Relaxed surfaces of Sr2GeGa2O7 (P-421m)

Miller indices refer to the conventional cell with roughly a = 8.0 Å, c = 5.3 Å. A slab's termination, or an adsorbate's site, needn't be the most stable one. Unless it was free, the lattice is the bulk crystal's, which may come from another functional.

A (201) slab (16 Ga, 8 Ge, 56 O and 16 Sr atoms), relaxed in r2SCAN+rVV10 with the first 38 atoms held:
96
Lattice="7.9731 0 0 0 13.4372 0 0 0 28.2475" pbc="T T F"
Sr 5.249 10.089 11.897
O 3.987 12.264 11.933
Sr 6.711 3.461 11.964
O 0.697 1.182 12.111
O 1.14 4.326 12.451
Ge 3.987 6.341 12.519
O 1.254 11.83 12.479
Ge 0 13.059 12.519
O 5.127 1.637 12.588
O 5.24 7.57 12.56
O 4.683 4.781 12.927
Sr 2.724 2.502 13.074
O 0 7.136 13.106
Sr 1.262 9.312 13.141
Ga 2.856 12.297 13.362
Ga 1.13 5.761 13.497
O 2.733 6.743 13.681
O 6.833 10.032 13.824
O 3.29 10.622 14.118
O 7.276 13.131 14.13
O 2.846 0.284 14.423
O 6.719 3.573 14.566
Ga 5.117 4.555 14.751
Ga 6.843 11.456 14.886
Sr 5.249 1.004 15.106
O 3.987 3.18 15.142
Sr 6.711 7.814 15.173
O 0.697 5.535 15.32
O 1.254 2.746 15.688
Ge 0 3.975 15.728
O 1.14 8.679 15.66
Ge 3.987 10.694 15.728
O 5.127 5.99 15.797
O 5.24 11.923 15.769
O 4.683 9.134 16.136
Sr 2.724 6.855 16.283
O 0 11.489 16.315
Sr 1.262 0.228 16.35
O 4.61 2.266 7.814
O 6.679 8.182 8.165
O 2.952 4.601 8.396
O 3.896 7.881 8.638
Ga 5.179 9.095 8.608
Sr 5.094 5.759 8.931
O 0.632 10.264 8.935
Ge 3.574 3.112 8.979
Sr 6.985 12.136 9.007
Ga 5.909 2.081 9.164
O 4.998 10.702 9.25
Ge 0.001 8.711 9.277
O 1.052 13.233 9.43
O 1.14 7.395 9.459
O 7.617 2.58 9.629
O 5.402 0.433 9.724
Sr 2.592 11.476 9.935
O 4.998 3.504 10.035
Sr 1.166 4.926 10.006
Ga 2.787 7.915 10.109
Ga 0.963 1.384 10.18
O 2.447 2.475 10.197
O 6.828 5.69 10.625
O 7.107 8.782 10.84
O 3.324 6.271 10.89
O 2.866 9.319 11.202
Ga 5.176 0.183 11.531
O 6.699 12.43 11.515
Ga 6.844 7.127 11.675
Ga 2.857 3.189 16.573
Ga 1.189 10.133 16.716
O 2.712 11.323 16.733
O 6.853 0.997 17.045
O 3.121 1.534 17.407
O 7.31 4.045 17.357
O 2.841 4.626 17.622
Ga 6.773 2.401 18.138
O 6.434 7.841 18.051
Ga 4.95 8.932 18.068
Sr 5.153 5.39 18.242
O 1.011 6.812 18.213
Sr 6.578 12.277 18.313
O 1.415 9.883 18.523
O 3.63 7.736 18.619
O 5.127 2.921 18.789
O 5.039 10.521 18.817
Ge 3.988 1.605 18.971
O 1.011 13.051 18.998
Ga 1.922 8.235 19.084
Sr 2.998 11.617 19.241
O 4.618 0.052 19.312
Sr 1.108 4.557 19.316
Ge 7.56 7.204 19.268
Ga 1.193 1.221 19.639
O 7.882 2.435 19.609
O 6.939 5.715 19.851
O 2.693 2.134 20.082
O 0.624 8.05 20.434

A (101) slab (12 Ga, 6 Ge, 42 O and 12 Sr atoms), relaxed in r2SCAN+rVV10:
72
Lattice="7.9731 0 0 0 9.6342 0 0 0 29.0486" pbc="T T F"
O 6.881 6.564 7.562
O 3.951 5.593 8.055
Sr 1.194 2.51 8.539
Ga 5.318 6.613 8.505
O 1.161 4.949 8.71
Ge 0.011 6.271 8.901
O 6.956 2.447 9.219
Ga 2.897 5.133 9.437
O 0.611 7.772 9.478
O 5.035 7.968 9.644
O 3.174 3.266 9.712
Sr 6.83 0.003 9.798
O 6.753 5.542 10.039
O 1.256 0.926 10.425
Ga 6.765 3.706 10.466
Sr 2.703 8.505 10.489
O 4.63 1.116 11.03
O 2.92 6.017 10.999
Ge 3.961 2.738 11.183
O 5.273 3.81 11.628
O 0.053 3.448 11.817
Ga 1.139 1.972 11.877
Sr 5.224 6.446 11.871
O 6.726 9.12 12.199
O 2.749 2.749 12.465
O 4.029 8.513 12.633
Ga 5.102 0.347 12.677
Sr 1.344 5.346 12.772
O 1.291 7.998 12.982
Ge 0.026 9.142 13.404
O 0.654 1.146 13.511
O 6.869 5.807 13.601
Ga 2.891 8.101 13.985
O 5.138 1.348 14.147
Sr 6.722 3.274 14.086
O 3.323 6.263 14.108
O 1.151 3.933 14.901
O 7.31 8.653 14.94
Sr 2.736 2.007 14.963
Ga 6.877 6.814 15.064
O 2.883 9.108 15.448
O 4.64 4.135 15.538
Ge 4.012 5.773 15.645
O 5.277 6.917 16.066
Sr 5.33 9.57 16.277
Ga 1.115 4.934 16.371
O 0.043 6.402 16.415
O 6.735 2.532 16.584
O 2.74 5.795 16.85
O 4.04 1.833 17.232
Ga 5.126 3.309 17.172
Sr 1.237 8.469 17.178
O 1.286 1.471 17.421
Ge 7.948 2.543 17.865
O 0.644 4.165 18.018
O 6.907 8.898 18.049
Ga 2.779 1.575 18.582
O 5.242 4.355 18.624
Sr 6.689 6.41 18.56
O 2.767 9.373 19.009
O 7.16 2.015 19.336
Sr 2.843 5.278 19.25
O 1.048 6.947 19.405
Ga 6.884 0.148 19.612
O 4.598 7.144 19.57
O 2.969 2.834 19.829
Ge 3.998 8.644 20.147
O 5.148 0.332 20.339
Sr 5.181 2.771 20.509
Ga 1.332 8.302 20.544
O 7.938 9.322 20.993
O 2.895 8.351 21.487

A (100) slab (8 Ga, 4 Ge, 28 O and 8 Sr atoms), relaxed in r2SCAN+rVV10:
48
Lattice="5.408 0 0 0 7.9731 0 0 0 29.8842" pbc="T T F"
O 0.84 7.027 7.703
O 1.685 3.194 7.865
Sr 2.561 5.482 7.99
Ga 0.038 2.758 8.128
O 4.43 1.286 8.345
O 4.403 4.039 8.876
Ge 0.012 7.893 8.901
O 4.322 6.743 9.729
Ga 5.255 5.149 10.09
O 1.009 0.695 10.173
Sr 2.704 2.69 10.235
O 1.621 5.131 10.218
O 4.367 4.609 11.669
Ga 0.124 1.099 11.785
O 3.755 1.131 11.839
Sr 2.761 6.694 11.76
O 1.024 2.706 12.234
Ge 0.005 3.955 12.927
O 0.981 7.962 12.953
O 0.999 5.226 13.627
Ga 0.111 6.83 14.087
O 3.743 6.818 14.107
Sr 2.766 1.256 14.207
O 4.405 3.27 14.194
Sr 2.642 5.243 15.677
O 1.003 7.257 15.69
O 1.665 2.832 15.777
Ga 5.297 2.843 15.797
O 4.409 1.239 16.258
O 4.427 3.976 16.931
Ge 5.403 7.942 16.958
O 4.384 6.692 17.65
O 1.653 5.118 18.045
Sr 2.647 2.707 18.124
Ga 5.284 5.085 18.099
O 1.041 0.623 18.216
Sr 2.704 6.676 19.649
O 3.787 1.144 19.666
O 4.399 4.682 19.712
Ga 0.153 1.162 19.794
O 1.086 2.757 20.155
O 1.005 0.053 21.008
Ge 5.396 3.906 20.983
O 0.978 5.273 21.539
Ga 5.37 6.744 21.756
Sr 2.847 1.495 21.894
O 3.723 7.181 22.019
O 4.569 3.041 22.181

A (111) slab (24 Ga, 12 Ge, 84 O and 24 Sr atoms), relaxed in r2SCAN+rVV10 with the first 58 atoms held:
144
Lattice="9.6342 0 0 3.5627 18.2869 0 0 0 27.1855" pbc="T T F"
Ga 2.563 1.626 11.603
Ga 9.162 10.77 11.603
O 0.732 1.172 11.68
O 2.417 3.507 11.68
O 7.331 10.316 11.68
O 9.016 12.651 11.68
Sr 9.456 3.605 11.871
O 7.417 5.077 11.914
Sr 6.42 12.748 11.871
O 4.381 14.22 11.914
Ga 5.99 4.135 12.546
Ga 7.861 6.727 12.546
O 2.404 8.694 12.544
Ga 2.954 13.278 12.546
Ga 4.826 15.871 12.546
O 9.002 17.838 12.544
O 6.854 2.492 12.893
O 9.692 6.425 12.893
O 3.818 11.635 12.893
O 6.657 15.569 12.893
O 3.008 1.306 13.341
Sr 4.331 7.303 13.303
O 9.606 10.449 13.341
Sr 10.93 16.447 13.303
Ga 4.435 0.276 13.816
O 4.985 4.843 13.827
O 6.872 7.458 13.827
Ga 11.033 9.419 13.816
O 11.584 13.986 13.827
O 3.837 16.601 13.827
O 10.151 3.103 14.215
O 7.115 12.247 14.215
Sr 0.969 0.576 14.62
Ge 6.862 2.001 14.579
Sr 3.058 3.471 14.62
Ge 10.161 6.572 14.579
Sr 7.567 9.719 14.62
Ge 3.826 11.144 14.579
Sr 9.656 12.614 14.62
Ge 7.125 15.716 14.579
O 8.007 0.688 14.803
O 2.133 5.899 14.803
O 4.972 9.832 14.803
O 8.732 15.042 14.803
O 5.256 1.459 15.038
O 10.169 8.268 15.038
O 2.22 10.602 15.038
O 7.133 17.411 15.038
Ga 9.162 3.817 15.506
Ga 6.126 12.961 15.506
O 7.331 3.363 15.583
O 9.016 5.698 15.583
O 4.295 12.507 15.583
O 5.98 14.842 15.583
Sr 6.42 5.796 15.774
O 4.381 7.267 15.817
Sr 3.385 14.939 15.774
O 10.979 16.411 15.817
O 4.238 0.081 7
O 8.318 15.25 7.332
Ga 8.578 16.971 7.643
O 0.696 2.985 7.731
O 7.406 12.24 7.759
Sr 2.816 1.433 8.127
Sr 9.394 10.804 8.242
Ga 7.988 13.905 8.487
Ga 9.165 1.997 8.712
Ga 1.281 4.387 8.735
O 5.509 6.484 8.84
Ga 6.269 11.319 8.782
O 12.248 15.632 8.835
O 0.471 0.467 8.998
O 3.027 3.983 9.003
O 7.147 9.721 9.008
O 9.654 13.12 9.01
O 9.505 17.352 9.206
O 2.808 8.384 9.311
Sr 7.237 5.204 9.487
Sr 4.376 14.348 9.462
Ga 4.243 7.379 9.646
O 7.927 2.671 9.735
O 9.837 5.309 9.744
O 4.912 11.847 9.725
Ga 10.982 16.382 9.749
O 6.898 14.351 9.867
O 3.575 0.871 10.328
O 10.152 10.076 10.287
Ge 6.851 8.968 10.625
Ge 10.161 13.511 10.648
Ge 3.809 18.096 10.646
Ge 3.57 4.412 10.665
Sr 6.122 1.192 10.78
Sr 10.714 7.513 10.777
Sr 3.141 10.321 10.767
O 5.173 3.716 10.871
O 7.98 7.638 10.857
O 5.184 8.582 10.942
O 11.769 12.848 10.9
Sr 7.648 16.57 10.862
O 4.957 16.788 10.887
O 3.428 6.113 10.989
O 10.074 15.235 11.009
O 11.763 17.695 10.969
Ga 2.99 6.294 16.496
Ga 4.874 8.872 16.481
Ga 9.591 15.434 16.482
Ga 11.457 18.062 16.497
O 3.944 4.69 16.693
O 6.697 8.506 16.694
O 2.605 2.206 16.837
O 8.597 10.581 16.843
O 10.427 13.782 16.781
O 3.652 17.749 16.794
O 9.494 3.487 17.257
O 6.463 12.783 17.294
Sr 11.06 9.405 17.439
Sr 4.441 0.272 17.46
O 1.808 7.018 17.548
O 6.834 0.658 17.553
O 3.828 9.759 17.561
O 8.428 16.162 17.555
Ge 3.587 3.458 17.897
O 7.236 5.227 17.938
Ge 7.745 9.232 17.901
Ga 7.805 11.814 18.039
Ga 1.176 2.564 18.052
O 4.094 14.41 18.161
Sr 7.214 2.916 18.303
Sr 9.435 5.924 18.283
Sr 4.261 11.864 18.315
Sr 6.564 15.109 18.343
O 4.862 2.552 18.527
O 9.01 8.311 18.527
O 11.444 11.758 18.477
Ge 10.468 13.165 18.482
O 5.912 17.423 18.457
Ge 4.27 17.915 18.49
O 2.198 3.868 18.893
O 6.878 10.432 18.873
O 0.383 1.267 19.002
O 8.775 13.015 18.952
Ga 12.534 15.287 19.135
O 11.014 14.479 19.526
O 12.854 16.967 19.551

A (211) slab (16 Ga, 8 Ge, 56 O and 16 Sr atoms), relaxed in r2SCAN+rVV10 with the first 39 atoms held:
96
Lattice="9.6342 0 0 3.5627 11.9873 0 0 0 27.2781" pbc="T T F"
O 10.151 6.628 11.58
O 4.381 11.087 11.74
Ga 1.263 0.866 11.799
Sr 3.058 7.107 11.843
O 9.016 9.526 12.029
Ga 4.435 3.825 12.124
O 3.094 0.693 12.226
Sr 6.42 9.681 12.178
Sr 7.367 1.657 12.327
Ge 6.862 5.704 12.284
Ga 9.162 7.723 12.568
Ga 12.589 10.401 12.643
O 9.908 1.973 12.773
Sr 10.603 4.37 12.786
O 7.331 7.319 12.789
O 8.007 4.536 12.922
O 5.256 5.341 12.894
O 3.818 8.961 13.506
O 11.584 11.488 13.624
O 3.571 3.133 13.654
Ge 3.563 1.381 13.772
O 2.404 6.067 14.134
O 5.169 0.817 14.203
O 9.606 7.985 14.316
O 7.115 9.97 14.557
O 7.417 2.441 14.716
Ga 7.861 4.208 14.776
Sr 9.656 10.449 14.82
O 2.417 0.881 15.006
Ga 11.033 7.167 15.101
Sr 9.456 1.036 15.155
O 9.692 4.035 15.203
Sr 4.331 4.999 15.304
Ge 3.826 9.046 15.26
Ga 6.126 11.065 15.545
Ga 5.99 1.756 15.62
O 6.872 5.316 15.75
Sr 7.567 7.712 15.763
O 4.295 10.661 15.766
O 3.448 8.708 7.804
O 5.085 6.093 8.194
O 5.92 1.343 8.261
O 9.149 0.74 8.351
Ge 3.752 7.234 8.554
O 7.605 7.692 8.635
O 3.653 3.174 8.652
Sr 5.917 3.672 8.884
Ga 7.393 0.849 9.045
O 2.396 6.207 9.026
O 10.34 3.858 9.088
Ga 7.94 9.396 9.056
Sr 4.204 10.522 9.223
Ge 9.761 2.189 9.303
Sr 9.603 6.342 9.336
O 9.722 9.294 9.294
Ga 2.574 4.307 9.426
Ga 6.188 6.903 9.444
O 6.746 10.534 9.618
Sr 4.037 1.07 9.807
O 1.485 1.339 10.015
O 8.149 2.392 10.001
O 4.743 7.859 10.11
O 6.985 5.624 10.491
O 10.398 11.772 10.545
Ge 10.225 10.047 10.819
O 5.436 2.733 11.137
O 2.968 4.589 11.221
O 11.82 9.434 11.184
O 4.954 7.841 15.802
O 11.809 8.746 15.754
O 9.93 6.499 16.418
O 6.798 0.297 16.453
O 4.957 2.866 16.497
O 2.294 4.102 16.772
Ge 10.292 4.825 16.93
O 9.074 9.416 16.947
O 6.451 11.32 17.319
O 0.531 1.237 17.633
Sr 3.102 1.863 17.709
O 4.603 5.922 17.796
Ga 4.996 7.725 17.776
O 8.911 4.041 17.878
Ga 7.752 10.144 17.912
O 6.647 8.563 18.07
Ge 6.706 0.029 18.236
Ga 8.869 2.277 18.169
Sr 6.151 4.107 18.231
Sr 10.931 8.297 18.188
Ga 3.075 4.953 18.433
O 3.626 8.638 18.431
Sr 4.174 10.867 18.446
O 11.072 5.721 18.546
O 7.23 1.737 18.72
O 11.439 10.864 18.701
O 8.632 11.664 18.761
O 3.935 3.576 19.177

A (111) slab (12 Ga, 6 Ge, 42 O and 12 Sr atoms), relaxed in r2SCAN+rVV10 with the first 29 atoms held:
72
Lattice="9.6342 0 0 3.0357 9.1434 0 0 0 26.917" pbc="T T F"
Ga 8.898 2.945 11.334
O 8.752 1.064 11.411
O 7.067 3.399 11.411
Sr 6.157 0.967 11.603
O 7.153 8.639 11.646
Ga 2.691 0.437 12.277
O 2.14 5.021 12.276
Ga 7.598 6.988 12.277
O 3.555 2.08 12.624
O 9.429 7.29 12.624
Sr 4.068 6.412 13.034
O 9.343 3.266 13.072
Ga 10.77 4.296 13.548
O 6.609 6.257 13.559
O 4.722 8.872 13.559
O 6.852 1.468 13.946
Ge 3.563 2.571 14.31
Ge 9.898 7.143 14.31
Sr 9.393 1.101 14.351
Sr 7.304 3.996 14.351
O 4.708 3.883 14.534
O 11.504 7.817 14.534
O 1.956 3.113 14.769
O 9.906 5.448 14.769
Ga 5.863 0.755 15.237
O 4.032 1.208 15.314
O 8.752 8.017 15.314
O 4.117 6.448 15.549
Sr 6.157 7.919 15.506
O 7.122 1.663 7.474
Sr 9.162 3.136 7.988
Ga 7.636 0.217 8.473
Ga 5.912 2.607 8.473
O 5.21 7.236 8.486
O 9.37 0.671 8.728
O 6.888 4.11 8.728
O 2.533 5.304 9.007
Sr 6.943 8.487 9.242
Ga 3.962 6.335 9.323
O 4.632 1.872 9.37
O 9.571 8.378 9.37
O 9.889 3.66 10.025
Ge 0.278 0.177 10.401
Ge 6.591 4.78 10.401
O 1.892 0.831 10.569
Sr 2.873 3.406 10.562
O 4.91 5.145 10.634
O 7.72 6.105 10.569
Sr 10.473 6.226 10.562
O 3.131 7.611 10.634
O 8.629 2.751 16.093
Ga 4.603 4.828 16.236
Ga 2.733 7.418 16.236
O 6.407 5.225 16.475
O 3.678 9.006 16.475
O 6.219 1.012 16.988
Sr 10.629 4.194 17.14
O 3.486 3.931 17.226
O 11.164 6.642 17.226
Ga 7.677 2.064 17.479
O 6.895 8.452 17.904
Sr 4.053 1.874 18.075
Sr 9.391 7.828 18.075
Ge 0.583 0.555 18.156
O 1.6 1.934 18.2
Ge 7.046 4.951 18.156
O 8.674 5.481 18.2
O 8.514 0.77 18.501
O 6.712 3.266 18.501
Ga 5.67 7.568 18.839
O 5.941 5.858 19.209
O 4.132 8.364 19.209

A (311) slab (20 Ga, 10 Ge, 70 O and 20 Sr atoms), relaxed in r2SCAN+rVV10 with the first 48 atoms held:
120
Lattice="9.6342 0 0 0.527 15.6158 0 0 0 27.7188" pbc="T T F"
Ga 2.563 5.773 11.635
Ge 0.264 3.737 11.74
Ge 0.527 11.545 11.74
Ga 7.47 1.862 11.941
O 0.732 5.419 11.928
O 4.985 9.671 11.953
Ga 4.826 14.511 12.187
O 6.854 7.168 12.319
O 2.133 11.073 12.27
O 8.291 3.497 12.408
Sr 4.004 2.523 12.487
O 4.381 12.766 12.465
O 1.409 2.712 12.59
O 6.657 14.423 12.638
Sr 1.295 15.388 12.554
O 3.31 0.169 12.932
O 9.016 11.289 13.046
O 0.517 8.358 13.158
Sr 6.42 11.47 13.163
O 3.008 6.364 13.3
Sr 3.058 8.879 13.325
O 5.439 4.446 13.487
Ga 2.954 12.265 13.483
O 6.606 1.475 13.575
Ga 9.162 9.622 13.92
Ge 6.862 7.585 14.025
Ge 7.125 15.393 14.025
Ga 4.435 5.71 14.227
O 7.331 9.267 14.213
O 1.95 13.52 14.239
Ga 1.263 2.744 14.472
O 3.818 11.016 14.604
O 8.732 14.921 14.556
O 5.256 7.345 14.693
O 0.818 0.998 14.75
Sr 7.367 3.621 14.839
Sr 0.969 6.372 14.772
O 3.094 2.655 14.924
O 8.007 6.56 14.875
O 0.274 4.017 15.217
O 5.98 15.138 15.332
O 7.115 12.206 15.443
Sr 3.385 15.318 15.448
O 9.606 10.213 15.585
Sr 9.656 12.727 15.611
Ga 9.026 0.498 15.768
O 2.404 8.295 15.772
O 3.571 5.323 15.86
O 7.184 2.94 8.458
O 9.643 14.256 8.642
O 6.821 0.247 8.737
Sr 9.046 1.026 8.816
O 3.204 13.664 8.807
O 4.025 1.164 8.887
O 3.446 9.712 9.122
Ga 5.87 1.651 9.189
Ga 8.208 4.114 9.283
Ge 3.871 15.275 9.437
Ga 1.478 13.933 9.505
O 7.941 5.715 9.889
Ge 3.512 8.275 9.94
O 9.708 3.293 10.028
O 7.423 8.872 10.088
Ga 7.906 10.571 10.143
O 4.913 7.303 10.209
Sr 4.331 11.762 10.171
O 2.27 15.582 10.187
Sr 7.763 14.197 10.253
O 9.688 10.515 10.392
O 5.132 14.484 10.386
O 6.805 11.861 10.524
O 2.203 7.451 10.698
O 5.982 2.388 10.934
O 3.574 4.486 11.024
Sr 9.277 7.432 10.96
Sr 5.896 5.035 11.125
Ga 6.044 8.431 11.191
O 0.734 13.201 11.186
O 8.505 0.578 11.285
Ga 6.097 13.463 16.198
Ge 3.568 3.641 16.321
Ge 3.827 11.347 16.33
O 8.029 1.762 16.488
Ga 1.374 9.524 16.533
O 4.283 13.076 16.521
Ga 7.968 6.427 16.716
O 7.4 4.769 16.931
O 2.171 11.214 16.911
O 0.787 14.9 16.919
O 5.097 3.17 16.982
O 4.939 10.278 17.1
Sr 7.482 10.345 17.171
Sr 4.18 7.471 17.274
O 9.771 6.457 17.351
O 2.317 3.313 17.58
O 7.661 7.952 17.673
O 3.637 0.436 17.895
Sr 6.214 1.121 17.917
Sr 9.232 3.474 17.864
O 9.059 12.192 18.039
O 6.481 14.003 17.97
Ga 2.437 1.647 18.226
O 0.613 9.214 18.222
Ga 6.12 4.328 18.266
Ge 9.336 7.738 18.549
Ga 8.097 13.531 18.565
O 5.445 5.906 18.681
Ge 0.821 15.167 18.683
O 0.801 1.259 18.88
Sr 4.199 13.807 19.046
O 7.051 3.017 19.057
Ga 4.861 10.254 19.154
O 8.755 15.098 19.198
Sr 1.436 11.395 19.291
O 4.252 8.572 19.351
O 6.652 10.245 19.431
O 1.817 13.981 19.406
O 3.753 11.635 19.523
Sr 6.429 7.738 19.998
O 8.914 7.35 20.126

A (320) slab (20 Ga, 10 Ge, 70 O and 20 Sr atoms), relaxed in r2SCAN+rVV10 with the first 42 atoms held:
120
Lattice="5.408 0 0 0 28.7476 0 0 0 26.3577" pbc="T T F"
Ge 0 4.423 11.367
O 4.42 18.797 11.367
O 1.662 20.378 11.683
Ga 5.295 20.364 11.681
O 4.395 27.757 11.691
Sr 2.648 1.456 11.828
Ga 0.114 12.955 11.829
O 3.746 12.952 11.842
O 1.013 5.698 12.024
Sr 2.76 22.574 12.123
O 4.395 16.136 12.303
O 1.013 11.381 12.357
Ge 0 9.951 12.473
O 0.988 24.325 12.473
O 4.395 3.766 12.642
O 1.013 8.521 12.588
Sr 2.76 26.075 12.823
O 1.013 14.204 12.922
Ga 0.114 6.948 13.116
O 3.746 6.95 13.103
Sr 2.648 18.446 13.118
O 4.395 20.892 13.254
O 1.662 28.272 13.262
Ga 5.295 28.286 13.265
O 4.42 1.106 13.578
Ge 0 15.479 13.578
O 1.662 2.687 13.895
Ga 5.295 2.673 13.892
O 4.395 10.067 13.902
Sr 2.648 12.513 14.039
Ga 0.114 24.011 14.04
O 3.746 24.009 14.054
O 1.013 16.755 14.235
Sr 2.76 4.884 14.334
O 4.395 27.193 14.515
O 1.013 22.438 14.569
O 0.988 6.634 14.684
Ge 0 21.008 14.684
O 1.013 19.578 14.8
O 4.395 14.823 14.854
Sr 2.76 8.384 15.034
O 1.013 25.261 15.133
O 0.453 14.46 7.609
O 1.143 2.186 7.95
Sr 2.598 0.247 8.24
O 1.697 17.159 8.184
O 4.503 23.177 8.195
Ge 0.49 16.017 8.282
O 0.845 20.671 8.632
O 4.938 11.251 8.651
Ga 5.079 13.133 8.727
Sr 2.599 3.937 8.787
O 4.16 27.321 8.843
O 3.385 13.578 8.917
Sr 2.91 24.706 8.854
O 1.692 6.059 9.028
O 4.474 8.008 9.006
Ge 0.038 22.087 9.135
Ga 0.067 6.588 9.201
Ga 0.157 1.866 9.418
Ga 5.311 9.66 9.406
O 4.692 16.403 9.501
Sr 2.455 19.225 9.54
O 3.772 1.887 9.575
O 1.584 9.356 9.849
Sr 2.652 11.547 9.922
O 1.212 23.261 9.939
O 0.901 0.215 10.019
O 4.455 5.217 10.08
O 0.837 13.363 10.22
O 1.01 26.164 10.244
Ge 5.259 27.484 10.173
Sr 2.782 15.032 10.603
O 4.435 21.574 10.561
O 0.972 3.125 10.666
Sr 2.758 7.604 10.823
Ga 0.197 24.524 10.841
Ga 5.327 17.252 11.04
O 3.833 24.714 10.998
O 4.31 9.802 11.141
O 1.683 17.246 11.235
Sr 2.591 0.739 15.344
O 3.736 17.905 15.297
Ga 0.098 18.026 15.285
O 4.432 3.328 15.443
Ga 5.072 10.681 15.489
Ge 5.383 26.519 15.795
O 1.371 10.219 16.03
O 4.35 12.272 15.957
O 1.657 13.504 16.19
Ga 5.298 13.864 16.203
Sr 2.578 15.912 16.228
O 4.446 21.046 16.186
Ga 0.143 6.319 16.261
O 3.773 6.457 16.283
Sr 2.68 23.701 16.341
O 0.913 27.862 16.466
O 1.107 4.761 16.658
O 4.342 9.608 16.881
Ge 5.339 3.408 16.967
O 0.812 17.539 16.967
Sr 2.687 19.394 17.032
O 4.332 25.769 16.99
O 0.93 1.959 17.071
Ga 5.357 0.421 17.285
O 3.672 0.558 17.437
O 1.024 7.597 17.428
Ge 0.578 9.278 17.544
O 1.681 21.428 17.537
Ga 0.041 21.91 17.529
O 4.762 14.879 17.634
Sr 2.632 11.779 17.686
Ga 4.933 16.68 17.915
O 4.378 23.166 18.144
Ga 5.322 24.743 18.125
Sr 2.751 5.521 18.197
O 4.459 4.021 18.298
O 3.402 17.383 18.287
O 1.608 24.698 18.259
O 1.123 10.273 18.797
